Relaxed surfaces of B2RhIr11Sn2Sc2 (P4mm)

Miller indices refer to the conventional cell with roughly a = 5.7 Å, c = 8.0 Å. A slab's termination, or an adsorbate's site, needn't be the most stable one. Unless it was free, the lattice is the bulk crystal's, which may come from another functional.

A (001) slab (4 B, 22 Ir, 2 Rh, 4 Sc and 4 Sn atoms), relaxed in r2SCAN with the first 18 atoms held:
36
Lattice="5.6798 0 0 0 5.6798 0 0 0 28.9977" pbc="T T F"
B 0 0 11.395
Ir 1.465 1.465 11.445
Ir 4.215 1.465 11.445
Ir 1.465 4.215 11.445
Ir 4.215 4.215 11.445
Ir 2.84 2.84 13.426
Rh 0 0 13.502
Sn 2.84 0 13.473
Sn 0 2.84 13.473
Ir 1.375 1.375 15.495
Ir 4.305 1.375 15.495
B 2.84 2.84 15.536
Ir 1.375 4.305 15.495
Ir 4.305 4.305 15.495
Ir 0 0 17.394
Sc 2.84 0 17.492
Sc 0 2.84 17.492
Ir 2.84 2.84 17.586
B 2.84 2.84 7.341
Ir 1.364 1.364 7.534
Ir 4.316 1.364 7.534
Ir 1.364 4.316 7.534
Ir 4.316 4.316 7.534
Ir 0 0 9.386
Sc 2.84 0 9.406
Sc 0 2.84 9.406
Ir 2.84 2.84 9.515
B 0 0 19.463
Ir 1.464 1.464 19.484
Ir 4.216 1.464 19.484
Ir 1.464 4.216 19.484
Ir 4.216 4.216 19.484
Ir 2.84 2.84 21.374
Rh 0 0 21.515
Sn 2.84 0 21.508
Sn 0 2.84 21.508

A (001) slab (4 B, 22 Ir, 2 Rh, 4 Sc and 4 Sn atoms), relaxed in r2SCAN with the first 18 atoms held:
36
Lattice="5.6798 0 0 0 5.6798 0 0 0 29.0096" pbc="T T F"
Ir 0 0 11.418
Sc 2.84 0 11.516
Sc 0 2.84 11.516
Ir 2.84 2.84 11.61
B 0 0 13.464
Ir 1.465 1.465 13.514
Ir 4.215 1.465 13.514
Ir 1.465 4.215 13.514
Ir 4.215 4.215 13.514
Sn 2.84 0 15.542
Sn 0 2.84 15.542
Ir 2.84 2.84 15.495
Rh 0 0 15.571
Ir 1.375 1.375 17.564
Ir 4.305 1.375 17.564
B 2.84 2.84 17.605
Ir 1.375 4.305 17.564
Ir 4.305 4.305 17.564
Sn 2.84 0 7.497
Sn 0 2.84 7.497
Ir 2.84 2.84 7.525
Rh 0 0 7.566
Ir 1.368 1.368 9.52
Ir 4.312 1.368 9.52
Ir 1.368 4.312 9.52
Ir 4.312 4.312 9.52
B 2.84 2.84 9.557
Ir 0 0 19.484
Sc 2.84 0 19.602
Sc 0 2.84 19.602
Ir 2.84 2.84 19.621
Ir 1.478 1.478 21.475
Ir 4.202 1.478 21.475
Ir 1.478 4.202 21.475
Ir 4.202 4.202 21.475
B 0 0 21.657

A (101) slab (6 B, 33 Ir, 3 Rh, 6 Sc and 6 Sn atoms), relaxed in r2SCAN with the first 18 atoms held:
54
Lattice="5.6798 0 0 0 9.8482 0 0 0 26.6109" pbc="T T F"
Ir 0 1.626 12.09
Sc 2.84 1.705 12.146
Ir 1.465 4.183 12.102
Ir 4.215 4.183 12.102
Sn 0 6.632 12.148
Ir 2.84 6.594 12.122
Ir 1.375 9.129 12.118
Ir 4.305 9.129 12.118
B 0 3.297 13.27
B 2.84 8.318 13.338
Sc 0 0.067 14.466
Ir 2.84 0.145 14.521
Ir 1.465 2.493 14.496
Ir 4.215 2.493 14.496
Rh 0 5.019 14.485
Sn 2.84 4.994 14.468
Ir 1.375 7.44 14.511
Ir 4.305 7.44 14.511
Sn 0 0.034 7.271
Sc 2.84 4.98 7.441
Ir 1.307 2.557 7.581
Ir 4.372 2.557 7.581
Ir 0 4.834 7.587
Ir 1.521 7.514 7.615
Ir 4.159 7.514 7.615
Ir 2.84 9.822 7.588
B 0 6.594 8.615
B 2.84 1.732 8.67
Sc 0 3.34 9.85
Ir 1.361 0.853 9.875
Ir 4.319 0.853 9.875
Ir 2.84 3.426 9.864
Ir 1.477 5.759 9.853
Ir 4.203 5.759 9.853
Rh 0 8.3 9.892
Sn 2.84 8.285 9.887
Ir 1.476 0.924 16.744
Ir 4.204 0.924 16.744
Sn 0 3.328 16.731
Ir 2.84 3.307 16.725
Ir 0 8.19 16.745
Ir 1.361 5.856 16.755
Ir 4.319 5.856 16.755
Sc 2.84 8.276 16.759
B 0 0.036 17.944
B 2.84 5.019 17.993
Ir 1.314 4.099 18.991
Ir 4.366 4.099 18.991
Ir 2.84 6.775 19.025
Ir 1.531 9.044 19.021
Ir 4.149 9.044 19.021
Rh 0 1.765 19.057
Sc 0 6.636 19.168
Sn 2.84 1.727 19.323

A (102) slab (8 B, 44 Ir, 4 Rh, 8 Sc and 8 Sn atoms), relaxed in r2SCAN with the first 22 atoms held:
72
Lattice="5.6798 0 0 0 13.92 0 0 0 28.0604" pbc="T T F"
Ir 1.465 1.24 12.352
Ir 4.215 1.24 12.352
Ir 1.375 8.142 12.426
Ir 4.305 8.142 12.426
B 0 0.015 13.157
Sn 0 3.533 13.211
Ir 2.84 3.507 13.173
Sc 0 10.491 13.209
Ir 2.84 10.546 13.286
Ir 1.375 5.898 14.015
Ir 4.305 5.898 14.015
Ir 1.465 12.769 14.045
Ir 4.215 12.769 14.045
Ir 0 8.117 14.77
Sc 2.84 8.174 14.85
Rh 0 1.233 14.877
Sn 2.84 1.216 14.853
B 2.84 4.726 14.895
Ir 1.465 10.525 15.634
Ir 4.215 10.525 15.634
Ir 1.375 3.507 15.708
Ir 4.305 3.507 15.708
Ir 1.317 1.294 7.618
Ir 4.363 1.294 7.618
B 2.84 0.011 8.234
Sc 2.84 3.531 8.265
Sn 2.84 10.522 8.343
Ir 0 3.402 8.378
Rh 0 10.567 8.435
Ir 1.38 12.769 9.154
Ir 4.3 12.769 9.154
Ir 1.543 5.867 9.257
Ir 4.137 5.867 9.257
Sn 0 8.122 9.677
Ir 2.84 8.191 9.811
B 0 4.706 9.929
Sc 0 1.19 9.969
Ir 2.84 1.226 9.98
Ir 1.475 3.467 10.782
Ir 4.204 3.467 10.782
Ir 1.359 10.535 10.755
Ir 4.321 10.535 10.755
Ir 0 12.765 11.51
Sc 2.84 12.796 11.545
Sn 2.84 5.878 11.642
B 2.84 9.345 11.577
Rh 0 5.878 11.664
Sn 0 12.784 16.416
Ir 2.84 12.776 16.395
Sc 0 5.87 16.509
Ir 2.84 5.894 16.545
B 0 9.322 16.476
Ir 1.363 1.275 17.268
Ir 4.317 1.275 17.268
Ir 1.476 8.129 17.291
Ir 4.204 8.129 17.291
B 2.84 0.038 18.126
Ir 0 3.512 18.075
Sc 2.84 3.55 18.089
Rh 0 10.441 18.263
Sn 2.84 10.561 18.463
Ir 1.291 12.801 18.802
Ir 4.389 12.801 18.802
Ir 1.459 5.889 18.916
Ir 4.221 5.889 18.916
Ir 2.84 8.061 19.571
Ir 2.84 1.338 19.681
Sn 0 8.124 19.737
Sc 0 1.222 19.797
B 0 4.725 19.828
Ir 1.522 3.439 20.439
Ir 4.158 3.439 20.439

A (103) slab (10 B, 55 Ir, 5 Rh, 10 Sc and 10 Sn atoms), relaxed in r2SCAN with the first 36 atoms held:
90
Lattice="5.6798 0 0 0 18.8432 0 0 0 28.2512" pbc="T T F"
Rh 0 4.335 12.336
Sn 2.84 4.322 12.309
Ir 1.375 9.078 12.3
Ir 4.305 9.078 12.3
Sc 0 13.742 12.306
Ir 1.465 18.488 12.275
Ir 4.215 18.488 12.275
Ir 2.84 13.783 12.391
B 0 17.142 12.855
B 2.84 7.771 12.962
Ir 0 11.133 13.43
Ir 2.84 1.734 13.479
Sn 0 1.754 13.521
Sc 2.84 11.174 13.518
Ir 1.465 15.839 13.526
Ir 4.215 15.839 13.526
Ir 1.375 6.429 13.551
Ir 4.305 6.429 13.551
Ir 1.375 3.942 14.725
Ir 4.305 3.942 14.725
Sc 0 8.606 14.731
Ir 1.465 13.352 14.7
Ir 4.215 13.352 14.7
Sn 2.84 18.029 14.734
Ir 2.84 8.647 14.816
Rh 0 18.042 14.761
B 0 12.006 15.28
B 2.84 2.635 15.387
Ir 0 5.997 15.855
Sc 2.84 6.038 15.943
Ir 2.84 15.442 15.904
Sn 0 15.461 15.946
Ir 1.375 1.293 15.976
Ir 4.305 1.293 15.976
Ir 1.465 10.703 15.951
Ir 4.215 10.703 15.951
Ir 1.333 0.445 7.605
Ir 4.347 0.445 7.605
B 2.84 17.903 8.036
Sc 2.84 2.568 8.618
Ir 0 2.409 8.697
Ir 1.362 16.655 8.813
Ir 4.318 16.655 8.813
Sn 2.84 9.491 9.95
Sc 0 18.813 9.895
Ir 2.84 0.043 9.954
Ir 1.541 4.726 9.972
Ir 4.139 4.726 9.972
Rh 0 9.539 10.041
Ir 1.36 14.267 9.971
Ir 4.32 14.267 9.971
B 0 3.459 10.429
B 2.84 12.885 10.415
Sn 0 6.881 10.841
Ir 2.84 6.898 11.005
Ir 1.475 2.1 11.094
Ir 4.205 2.1 11.094
Ir 1.378 11.59 11.121
Ir 4.302 11.59 11.121
Ir 0 16.271 11.069
Sc 2.84 16.286 11.086
Ir 1.462 8.203 17.108
Ir 4.218 8.203 17.108
Ir 1.364 17.674 17.142
Ir 4.316 17.674 17.142
Sc 0 3.462 17.164
Ir 2.84 3.518 17.215
Rh 0 12.843 17.257
Sn 2.84 12.879 17.471
B 0 6.882 17.72
B 2.84 16.311 17.803
Ir 2.84 10.226 18.241
Ir 0 0.902 18.318
Sc 2.84 0.939 18.339
Ir 1.467 5.563 18.34
Ir 4.213 5.563 18.34
Ir 1.3 15.04 18.27
Ir 4.379 15.04 18.27
Sn 0 10.325 18.373
Ir 2.84 17.338 19.542
Ir 1.464 3.106 19.565
Ir 4.215 3.106 19.565
Rh 0 7.76 19.565
Sn 2.84 7.774 19.591
Sc 0 17.193 19.627
B 0 1.807 20.257
Ir 1.52 0.433 20.637
Ir 4.16 0.433 20.637
Ir 2.84 5.17 20.573
Sn 0 5.178 20.741
